Relaxed point defects in AsLiBeB5 (Cmce)

Each is one defect in a periodic cell, named by the atoms that it adds and removes. Nearby atoms may have rearranged, and its site needn't be the most stable one. Unless it was free, the lattice is the bulk crystal's, which may come from another functional.

Ge in place of one As atom (As31B160Be32GeLi32, charge -1), relaxed in r2SCAN+rVV10:
256
Lattice="0 11.6684 8.5004 0 11.6684 -8.5004 -12.275 0 8.5004" pbc="T T T"
B -0.962 12.121 -7.09
B -2.076 12.164 -5.676
B -3.071 10.66 -5.553
As -0.001 9.834 -5.284
Be 0 7.686 -4.691
Be -3.068 13.534 -4.731
B -4.5 10.836 -4.552
B -1.635 10.836 -4.551
B -4.497 12.519 -3.975
B -1.637 12.517 -3.965
Be -3.069 9.821 -3.807
Be -0.003 15.66 -3.778
As -3.07 7.661 -3.206
As -0.003 13.498 -3.207
B -3.067 12.698 -2.97
B -0.001 6.851 -2.948
B -4.056 11.186 -2.851
Li -3.053 15.521 -2.853
B 0 18.531 -2.944
B -0.998 5.343 -2.833
Li -0.005 9.677 -2.849
B -2.081 11.183 -2.847
B -0.991 17.022 -2.823
B -2.095 5.342 -1.401
Li -3.076 9.682 -1.397
B -7.123 11.176 -1.409
B -5.14 11.178 -1.412
B -0.992 11.179 -1.409
Li -6.157 15.513 -1.39
Li -0.009 15.513 -1.389
B -4.061 17.011 -1.401
B -2.08 17.014 -1.396
Li -0.016 3.91 -1.311
B -3.073 6.857 -1.29
B -6.133 12.687 -1.297
B -0.001 12.688 -1.295
B -3.071 18.523 -1.284
As -6.143 7.663 -1.04
As -0.003 7.654 -1.038
As -3.07 13.496 -1.045
As -0.002 19.321 -1.03
Be -6.133 9.815 -0.452
Be -3.086 3.984 -0.444
Be -0.002 9.812 -0.45
Be -3.07 15.647 -0.445
B -4.506 6.681 -0.29
B -1.642 6.665 -0.29
B -10.841 12.476 -0.295
B -7.565 12.506 -0.294
B -4.703 12.511 -0.295
B -1.434 12.511 -0.295
B -4.503 18.343 -0.286
B -1.639 18.343 -0.282
B -4.51 5.002 0.301
B -1.637 4.974 0.294
B -10.836 10.795 0.291
B -7.565 10.828 0.293
B -4.7 10.828 0.293
B -1.433 10.829 0.294
B -4.503 16.659 0.302
B -1.638 16.661 0.304
Be -6.139 13.521 0.449
Be -3.067 7.689 0.455
Be -0.001 13.524 0.453
Be -3.072 19.356 0.46
As -9.193 9.835 1.044
As -3.066 9.841 1.046
As -6.139 15.674 1.048
As -3.074 21.509 1.042
As -0.001 15.678 1.05
B -3.074 4.83 1.298
B -12.269 10.608 1.292
B -6.133 10.65 1.292
B -0.001 10.65 1.294
B -3.071 16.481 1.303
Li -2.324 2.339 1.377
B -8.216 6.324 1.416
B -4.067 6.335 1.413
B -2.071 6.317 1.41
Li -6.122 7.825 1.398
B -11.294 12.116 1.404
B -7.13 12.16 1.402
B -5.146 12.162 1.408
B -0.992 12.161 1.409
Li -3.069 13.657 1.397
Li -9.698 13.862 1.389
B -4.061 17.993 1.416
B -2.081 17.993 1.418
B -4.055 0.504 2.813
Li -6.075 1.98 2.847
B -7.128 6.329 2.848
B -5.152 6.33 2.848
B -10.196 12.153 2.834
B -8.224 12.17 2.82
B -4.058 12.163 2.845
B -2.079 12.163 2.847
Li -12.187 13.675 2.846
B -7.128 17.996 2.846
B -5.151 17.994 2.848
B -0.984 6.319 2.854
Li -9.206 7.818 2.862
Li -3.04 7.804 2.861
Li -6.186 13.648 2.851
Li -0.001 13.646 2.869
B -0.991 17.993 2.851
Li -3.074 19.492 2.861
B -6.14 4.817 2.963
B -0.001 4.792 2.98
B -9.204 10.652 2.953
B -3.068 10.652 2.958
B -6.139 16.484 2.963
B -0.002 16.479 2.969
As -3.069 4.029 3.222
As -6.138 9.849 3.207
As 0 9.84 3.207
As -9.213 15.69 3.218
As -3.072 15.68 3.22
As -6.135 21.515 3.206
Be -6.139 7.693 3.805
Be 0.001 7.689 3.806
Be -9.209 13.53 3.783
Be -3.068 13.525 3.808
Be -6.139 19.36 3.804
B -10.844 4.99 3.967
B -7.572 4.996 3.963
B -4.709 4.997 3.963
B -1.43 5.006 3.979
B -10.64 10.828 3.955
B -7.775 10.834 3.952
B -4.5 10.831 3.958
B -1.636 10.828 3.959
B -10.848 16.67 3.98
B -7.571 16.662 3.962
B -4.708 16.662 3.964
B -1.434 16.66 3.967
B -7.572 6.678 4.55
B -4.706 6.679 4.55
B -10.641 12.512 4.542
B -7.778 12.516 4.532
B -4.5 12.512 4.55
B -7.572 18.345 4.549
B -4.707 18.345 4.55
B -10.843 6.673 4.552
B -1.432 6.684 4.558
B -1.636 12.51 4.551
B -10.843 18.35 4.56
B -1.434 18.343 4.552
Be -6.14 3.981 4.706
Be -9.206 9.817 4.699
Be -3.07 9.814 4.702
Be -6.14 15.648 4.706
Be -0.002 15.644 4.722
As -6.137 1.825 5.288
As -9.208 7.664 5.297
As -3.07 7.663 5.303
As -6.139 13.494 5.292
As 0.001 13.49 5.31
As -9.205 19.331 5.303
B -6.138 6.857 5.548
B -9.209 12.693 5.536
B -6.141 18.525 5.548
Li -6.137 9.687 5.645
Li 0 9.666 5.642
B -3.066 12.691 5.559
Li -9.22 15.525 5.647
Li -6.129 21.358 5.642
Li -9.216 3.84 5.66
B -11.281 5.342 5.668
B -7.126 5.346 5.664
B -5.149 5.345 5.665
B -10.196 11.18 5.657
B -8.219 11.182 5.654
B -4.059 11.178 5.661
B -2.079 11.173 5.661
Li -3.061 15.497 5.665
B -11.287 17.02 5.679
B -7.129 17.012 5.663
B -5.153 17.013 5.665
B -8.214 22.843 5.659
B -10.185 5.345 7.097
B -8.21 5.346 7.095
Li -9.213 9.68 7.106
Li -3.083 9.682 7.109
B -11.286 11.177 7.092
B -7.135 11.176 7.089
B -5.152 11.175 7.093
B -0.99 11.157 7.093
Li -6.134 15.513 7.112
B -10.197 17.013 7.105
B -8.216 17.011 7.1
B -4.069 17.014 7.096
Li -9.205 21.347 7.106
B -9.205 6.858 7.211
B -6.142 12.685 7.206
B -9.207 18.523 7.216
As -9.198 1.813 7.48
As -6.135 7.661 7.463
As -9.209 13.494 7.457
As -3.08 13.48 7.504
Be -6.143 9.812 8.047
Be -12.273 21.458 8.047
Be -9.198 3.984 8.051
Be -9.206 15.647 8.056
B -10.637 6.667 8.21
B -7.773 6.68 8.211
B -10.844 12.51 8.206
B -7.573 12.509 8.206
B -4.713 12.501 8.212
B -1.422 12.481 8.212
B -10.639 18.342 8.218
B -7.774 18.343 8.214
B -10.642 4.976 8.789
B -7.769 4.998 8.799
B -10.844 10.827 8.795
B -7.576 10.825 8.792
B -4.709 10.824 8.795
B -1.428 10.801 8.795
B -10.638 16.66 8.804
B -7.773 16.66 8.802
Be -12.26 1.827 8.952
Be -9.21 7.687 8.957
Be -6.136 13.518 8.952
Be -9.204 19.355 8.96
As -9.209 9.841 9.545
As -6.137 15.674 9.549
Ge -12.271 3.966 9.581
B -9.207 4.824 9.794
B -6.144 10.644 9.791
B -9.205 16.48 9.803
B -10.205 6.315 9.91
B -8.212 6.33 9.913
Li -12.247 7.771 9.894
Li -6.139 7.825 9.899
B -11.285 12.161 9.909
B -7.129 12.157 9.91
B -5.152 12.153 9.904
Li -9.188 13.654 9.897
B -10.196 17.992 9.919
Li -12.269 19.494 9.905
B -10.196 12.161 11.344
B -8.216 12.16 11.344
B -11.29 6.316 11.358
Li -9.231 7.802 11.362
B -11.286 17.991 11.352
B -9.207 10.649 11.457
As -9.207 15.677 11.718
Be -9.206 13.523 12.305
B -10.639 10.826 12.457
B -7.773 10.827 12.456
B -10.639 12.508 13.049
B -7.773 12.509 13.047
Be -9.204 9.812 13.201
B -9.207 12.686 14.051
B -10.194 11.171 14.158
B -11.281 11.152 15.59
B -12.271 12.66 15.709

Ge in place of one As atom (As31B160Be32GeLi32, charge +1), relaxed in r2SCAN+rVV10:
256
Lattice="0 11.6684 8.5004 0 11.6684 -8.5004 -12.275 0 8.5004" pbc="T T T"
B -0.002 10.699 -7.197
B -1.019 12.199 -7.088
B -2.094 12.177 -5.654
Li -0.004 13.703 -5.611
B -3.072 10.657 -5.542
As 0 9.868 -5.296
Be 0.001 7.7 -4.703
Be -3.078 13.531 -4.693
B -4.505 10.831 -4.542
B -1.64 10.838 -4.543
B -4.505 12.513 -3.952
B -1.639 12.519 -3.953
Be -3.07 9.819 -3.8
As -3.073 7.666 -3.211
As 0 13.489 -3.19
B 0 6.855 -2.96
B -3.072 12.692 -2.952
B -1.005 5.349 -2.853
B 0 18.522 -2.947
B -4.06 11.179 -2.841
B -2.08 11.181 -2.841
Li -3.08 15.512 -2.844
B -0.997 17.017 -2.812
Li -0.016 3.942 -1.373
B -2.117 5.338 -1.434
Li -3.077 9.689 -1.394
B -7.125 11.177 -1.408
B -5.144 11.176 -1.406
B -0.992 11.174 -1.407
Li -6.124 15.51 -1.393
Li -0.007 15.508 -1.367
B -4.059 17.016 -1.403
B -2.081 17.018 -1.395
B -3.085 6.853 -1.305
B -6.134 12.688 -1.293
B 0.001 12.682 -1.288
B -3.071 18.528 -1.288
As -0.003 7.645 -1.041
As -6.141 7.667 -1.043
As -3.067 13.493 -1.038
As -0.001 19.344 -1.032
Be -3.111 3.964 -0.468
Be 0.001 9.807 -0.452
Be -6.137 9.814 -0.45
Be -3.066 15.65 -0.444
B -4.514 6.67 -0.294
B -1.651 6.661 -0.316
B -10.826 12.526 -0.315
B -7.564 12.509 -0.293
B -4.701 12.507 -0.292
B -1.432 12.506 -0.291
B -4.503 18.348 -0.288
B -1.637 18.353 -0.289
B -1.7 4.959 0.249
B -4.524 4.989 0.294
B -7.568 10.829 0.295
B -4.703 10.823 0.296
B -1.432 10.822 0.294
B -10.837 10.854 0.295
B -4.497 16.665 0.297
B -1.634 16.669 0.301
Be -0.009 1.792 0.403
Be -3.07 7.681 0.453
Be -6.13 13.523 0.452
Be 0.001 13.521 0.455
Be -3.07 19.366 0.454
As -3.064 9.837 1.047
As -9.21 9.856 1.045
As -6.123 15.675 1.047
As -3.064 21.523 1.044
Ge 0.001 4.307 1.113
B -3.097 4.799 1.291
B -6.136 10.647 1.295
B 0.001 10.644 1.293
B -3.066 16.489 1.298
Li -3.127 2.011 1.398
B -8.216 6.332 1.413
B -4.081 6.315 1.404
B -2.082 6.281 1.396
Li -6.147 7.83 1.397
B -11.259 12.204 1.415
B -7.122 12.161 1.411
B -5.143 12.157 1.408
B -0.989 12.155 1.41
Li -9.122 13.681 1.398
Li -3.058 13.656 1.396
B -4.058 17.999 1.413
B -2.078 18.002 1.412
B -4.064 0.498 2.845
B -7.128 6.327 2.844
B -5.155 6.324 2.842
B -10.181 12.18 2.846
B -8.211 12.167 2.847
B -4.058 12.157 2.841
B -2.077 12.156 2.842
B -7.119 17.994 2.842
B -5.147 17.994 2.844
B -0.99 18.003 2.841
Li -6.15 1.982 2.861
B -0.987 6.283 2.856
Li -9.205 7.828 2.857
Li -3.082 7.803 2.86
Li -6.124 13.648 2.861
Li -0.001 13.653 2.852
Li -3.073 19.495 2.857
B -6.141 4.813 2.96
B -3.069 10.645 2.959
B -9.203 10.66 2.958
B -6.134 16.481 2.96
B 0 16.491 2.957
As -3.075 4.01 3.217
As -6.138 9.841 3.207
As 0 9.836 3.205
As -9.197 15.679 3.219
As -3.068 15.681 3.206
As -6.136 21.509 3.207
Be -6.136 7.692 3.799
Be -9.196 13.532 3.809
Be -3.068 13.522 3.795
Be -6.136 19.361 3.8
B -10.842 4.999 3.953
B -7.571 4.995 3.959
B -4.707 4.994 3.958
B -1.443 4.979 4.003
B -10.635 10.84 3.957
B -7.77 10.832 3.958
B -4.503 10.825 3.956
B -1.636 10.822 3.957
B -10.826 16.65 4.005
B -7.567 16.664 3.959
B -4.704 16.661 3.959
B -1.434 16.669 3.952
B -10.841 6.684 4.542
B -7.568 6.678 4.544
B -4.703 6.676 4.544
B -10.634 12.521 4.548
B -7.769 12.513 4.55
B -4.502 12.508 4.542
B -1.636 12.508 4.543
B -7.57 18.346 4.544
B -4.706 18.344 4.544
B -1.434 18.353 4.541
B -1.436 6.666 4.563
B -10.836 18.337 4.566
Be -6.138 3.979 4.704
Be -9.205 9.82 4.699
Be -3.07 9.811 4.702
Be -6.138 15.647 4.704
Be -0.001 15.657 4.703
Be -12.273 15.639 4.764
As -6.139 1.827 5.296
As -9.202 7.668 5.289
As -3.07 7.663 5.296
As -6.134 13.495 5.296
As 0 13.5 5.286
As -9.203 19.333 5.298
B -6.135 6.858 5.544
B -9.202 12.692 5.549
B -3.071 12.686 5.538
B -6.139 18.526 5.544
Li -9.183 3.843 5.629
B -11.271 5.349 5.649
Li -12.273 9.688 5.642
Li -6.141 9.688 5.643
Li -3.093 15.511 5.628
Li -6.131 21.357 5.643
B -7.119 5.346 5.659
B -5.147 5.345 5.661
B -10.194 11.182 5.659
B -8.215 11.179 5.66
B -4.061 11.176 5.657
B -2.08 11.176 5.657
Li -9.192 15.513 5.657
B -11.275 17.016 5.689
B -7.127 17.015 5.661
B -5.156 17.013 5.659
B -8.213 22.845 5.659
B -10.159 5.343 7.068
B -8.2 5.346 7.084
Li -9.212 9.69 7.106
Li -3.093 9.677 7.105
B -11.282 11.174 7.093
B -7.13 11.175 7.095
B -5.15 11.176 7.092
B -0.991 11.18 7.088
Li -6.167 15.511 7.108
B -10.194 17.019 7.106
B -8.217 17.016 7.097
B -4.078 17.012 7.084
Li -9.196 21.347 7.107
B -9.191 6.857 7.197
B -6.141 12.687 7.207
B 0 12.689 7.186
B -9.203 18.531 7.214
As -9.19 1.826 7.448
As -3.086 13.493 7.447
As -6.134 7.666 7.458
As -9.207 13.495 7.463
Be -9.169 3.966 8.034
Be -6.138 9.813 8.05
Be -9.209 15.652 8.057
Be -12.274 21.506 8.061
B -10.624 6.665 8.186
B -7.761 6.672 8.206
B -10.842 12.506 8.21
B -7.573 12.507 8.209
B -4.71 12.507 8.208
B -1.45 12.521 8.185
B -7.772 18.349 8.213
B -10.638 18.354 8.212
B -10.58 4.965 8.754
B -7.752 4.991 8.796
B -10.841 10.822 8.795
B -7.57 10.823 8.796
B -4.706 10.829 8.795
B -1.439 10.851 8.794
B -10.64 16.67 8.801
B -7.778 16.667 8.799
Be -9.202 7.685 8.954
Be -6.143 13.524 8.953
Be -9.207 19.368 8.956
As -9.207 9.838 9.548
As -6.152 15.678 9.546
As -12.274 15.679 9.551
B -9.179 4.804 9.794
B -6.138 10.646 9.796
B -9.208 16.491 9.798
B -10.188 6.286 9.9
B -8.191 6.317 9.904
Li -12.239 7.845 9.9
Li -6.113 7.831 9.898
B -11.284 12.155 9.91
B -7.13 12.157 9.909
B -5.152 12.16 9.911
Li -9.201 13.657 9.897
B -10.197 18.004 9.913
Li -12.266 19.493 9.902
B -10.197 12.157 11.342
B -8.217 12.157 11.342
B -11.286 18.003 11.343
B -11.282 6.286 11.363
Li -9.186 7.805 11.363
B -9.206 10.646 11.46
B -12.27 4.773 11.562
As -9.206 15.682 11.707
Be -12.273 7.673 12.291
Be -9.205 13.523 12.296
B -10.638 10.824 12.458
B -7.772 10.825 12.458
B -10.638 12.509 13.044
B -7.771 12.508 13.043
Be -9.205 9.813 13.204
B -9.202 12.688 14.039
Li -12.272 9.696 14.145
B -10.194 11.178 14.158
B -11.283 11.182 15.591

Ge in place of one As atom (As31B160Be32GeLi32, atomic moments summing to 0.6 μB), loosely relaxed in r2SCAN+rVV10:
256
Lattice="0 11.6684 8.5004 0 11.6684 -8.5004 -12.275 0 8.5004" pbc="T T T"
B 0.001 10.669 -7.201
B -0.997 12.178 -7.089
B -2.082 12.17 -5.656
B -3.068 10.656 -5.543
As 0.001 9.858 -5.291
Be -3.07 13.53 -4.697
B -4.501 10.833 -4.544
B -1.636 10.835 -4.543
B -4.501 12.514 -3.955
B -1.635 12.516 -3.954
Be -3.069 9.818 -3.8
Be 0 15.646 -3.76
As -3.071 7.665 -3.209
B 0.001 6.856 -2.955
B -3.069 12.691 -2.954
Li -3.066 15.522 -2.852
B 0.001 18.524 -2.949
B -1 5.349 -2.845
B -4.058 11.18 -2.842
B -2.078 11.18 -2.84
B -0.993 17.017 -2.821
Li -0.018 3.921 -1.353
B -2.106 5.345 -1.42
Li -3.073 9.681 -1.394
B -7.125 11.178 -1.407
B -5.145 11.178 -1.407
B -0.989 11.175 -1.406
Li -6.141 15.517 -1.392
Li -0.007 15.51 -1.38
B -4.057 17.015 -1.403
B -2.077 17.017 -1.397
B -3.08 6.859 -1.297
B -6.135 12.69 -1.293
B -3.068 18.527 -1.288
As -6.143 7.665 -1.041
As -0.002 7.653 -1.04
As -3.067 13.494 -1.039
As 0 19.338 -1.034
Be -3.093 3.976 -0.46
Be -6.137 9.816 -0.45
Be -3.065 15.65 -0.446
B -4.51 6.678 -0.293
B -1.646 6.665 -0.303
B -10.836 12.513 -0.302
B -7.567 12.511 -0.294
B -4.703 12.51 -0.293
B -1.431 12.508 -0.291
B -4.5 18.347 -0.289
B -1.635 18.35 -0.287
B -4.515 4.995 0.294
B -1.67 4.971 0.266
B -10.839 10.837 0.296
B -7.568 10.83 0.295
B -4.702 10.827 0.295
B -1.43 10.824 0.295
B -4.496 16.664 0.298
B -1.633 16.666 0.301
Be -0.001 1.832 0.424
Be -3.068 7.685 0.454
Be -6.134 13.525 0.452
Be -3.068 19.363 0.456
As -9.206 9.85 1.045
As -3.066 9.84 1.045
As -6.127 15.678 1.046
As -3.065 21.517 1.044
B -3.084 4.811 1.289
B -6.136 10.65 1.295
B -3.066 16.487 1.298
Li -3.051 2.016 1.398
B -8.216 6.33 1.413
B -4.071 6.324 1.407
B -2.077 6.299 1.401
Li -6.13 7.825 1.396
B -11.275 12.178 1.412
B -7.125 12.163 1.409
B -5.144 12.161 1.408
B -0.988 12.158 1.41
Li -9.186 13.683 1.397
Li -3.058 13.658 1.397
B -4.057 17.998 1.413
B -2.076 17.999 1.413
B -4.057 0.499 2.842
B -7.126 6.329 2.844
B -5.15 6.327 2.843
B -0.985 6.296 2.85
B -10.189 12.172 2.843
B -8.214 12.167 2.844
B -4.057 12.16 2.842
B -2.077 12.158 2.843
B -7.123 17.996 2.842
B -5.147 17.996 2.845
B -0.989 18 2.844
Li -6.136 1.986 2.858
Li -9.205 7.824 2.859
Li -3.058 7.801 2.858
Li -12.272 13.718 2.861
Li -6.134 13.654 2.858
Li 0.001 13.651 2.86
Li -3.071 19.493 2.859
B -6.138 4.816 2.96
B -3.068 10.648 2.958
B -9.203 10.657 2.958
B -6.135 16.484 2.96
B 0.001 16.487 2.962
As -3.07 4.013 3.213
As -6.137 9.844 3.207
As -9.202 15.681 3.214
As -3.068 15.68 3.21
As -6.135 21.512 3.206
Be -12.274 7.696 3.801
Be -6.135 7.692 3.8
Be -9.2 13.531 3.805
Be -3.067 13.524 3.799
Be -6.137 19.361 3.8
B -10.842 4.997 3.959
B -7.569 4.996 3.96
B -4.704 4.994 3.958
B -1.436 4.987 3.987
B -10.636 10.836 3.957
B -7.77 10.832 3.957
B -4.501 10.827 3.957
B -1.635 10.825 3.957
B -10.837 16.654 3.988
B -7.569 16.664 3.958
B -4.704 16.664 3.96
B -1.432 16.666 3.958
B -10.841 6.681 4.546
B -7.567 6.679 4.545
B -4.702 6.677 4.545
B -10.636 12.517 4.546
B -7.77 12.513 4.547
B -4.501 12.51 4.544
B -1.634 12.509 4.545
B -7.571 18.347 4.544
B -4.706 18.347 4.545
B -1.433 18.35 4.545
B -1.433 6.671 4.556
B -10.84 18.339 4.557
Be -6.136 3.981 4.704
Be -9.204 9.818 4.7
Be -3.069 9.813 4.702
Be -6.138 15.65 4.704
Be 0 15.653 4.71
As -6.136 1.829 5.295
As -9.202 7.666 5.292
As -3.068 7.663 5.297
As -12.273 13.492 5.301
As -6.134 13.498 5.295
As -9.205 19.331 5.297
B -6.133 6.858 5.544
B -9.203 12.691 5.546
B -3.069 12.687 5.543
B -6.139 18.527 5.544
Li -9.197 3.849 5.642
Li -12.272 9.682 5.646
Li -6.136 9.686 5.644
Li -9.205 15.522 5.649
Li -3.078 15.518 5.641
Li -6.132 21.355 5.644
B -11.275 5.348 5.658
B -7.12 5.348 5.659
B -5.145 5.346 5.661
B -10.193 11.181 5.659
B -8.214 11.179 5.66
B -4.059 11.177 5.658
B -2.078 11.176 5.659
B -11.28 17.015 5.681
B -7.128 17.015 5.66
B -5.154 17.015 5.66
B -8.213 22.845 5.659
B -10.169 5.346 7.081
B -8.202 5.348 7.088
Li -9.213 9.681 7.106
Li -3.079 9.679 7.107
B -11.282 11.175 7.094
B -7.128 11.178 7.094
B -5.147 11.178 7.093
B -0.99 11.175 7.092
Li -6.149 15.518 7.109
B -10.197 17.017 7.103
B -8.217 17.015 7.097
B -4.073 17.016 7.089
Li -9.207 21.348 7.107
B -9.195 6.86 7.204
B -12.273 12.685 7.21
B -6.138 12.69 7.207
B 0.001 12.683 7.199
B -9.206 18.527 7.213
As -9.2 1.826 7.455
As -6.132 7.664 7.459
As -9.206 13.496 7.461
As -3.075 13.495 7.455
Be -9.183 3.977 8.04
Be -12.273 9.809 8.051
Be -6.135 9.815 8.051
Be -9.208 15.651 8.055
Be -12.274 21.49 8.056
B -10.629 6.666 8.197
B -7.765 6.678 8.208
B -10.841 12.508 8.209
B -7.57 12.51 8.208
B -4.705 12.511 8.207
B -1.438 12.513 8.198
B -10.639 18.35 8.213
B -7.775 18.348 8.212
B -10.605 4.973 8.766
B -7.758 4.995 8.795
B -10.84 10.825 8.796
B -7.569 10.827 8.796
B -4.703 10.83 8.796
B -1.433 10.837 8.796
B -10.64 16.667 8.801
B -7.777 16.665 8.799
Be -9.205 7.686 8.955
Be -12.273 13.523 8.955
Be -6.138 13.526 8.953
Be -9.207 19.363 8.956
As -9.205 9.84 9.547
As -6.144 15.68 9.546
Ge -12.274 4.12 9.581
As -12.274 15.677 9.55
B -9.19 4.812 9.79
B -12.273 10.646 9.795
B -6.136 10.65 9.795
B -9.208 16.488 9.799
B -10.195 6.3 9.902
B -8.201 6.324 9.907
Li -12.244 7.804 9.895
Li -6.128 7.825 9.896
B -11.283 12.158 9.91
B -7.127 12.161 9.909
B -5.146 12.163 9.91
Li -9.198 13.658 9.897
B -10.197 18 9.914
Li -12.266 19.497 9.902
B -10.195 12.159 11.343
B -8.215 12.159 11.343
B -11.285 17.999 11.346
B -11.287 6.295 11.353
Li -9.212 7.8 11.361
B -12.274 4.775 11.519
B -9.204 10.648 11.459
As -12.274 9.838 11.706
As -9.205 15.681 11.71
Be -12.273 7.676 12.295
Be -9.204 13.524 12.3
B -10.637 10.825 12.458
B -7.771 10.827 12.458
B -10.637 12.51 13.045
B -7.771 12.509 13.045
Be -9.204 9.813 13.203
As -12.274 13.497 13.796
B -9.203 12.687 14.043
Li -12.272 9.686 14.145
B -10.193 11.177 14.159
B -11.282 11.175 15.592
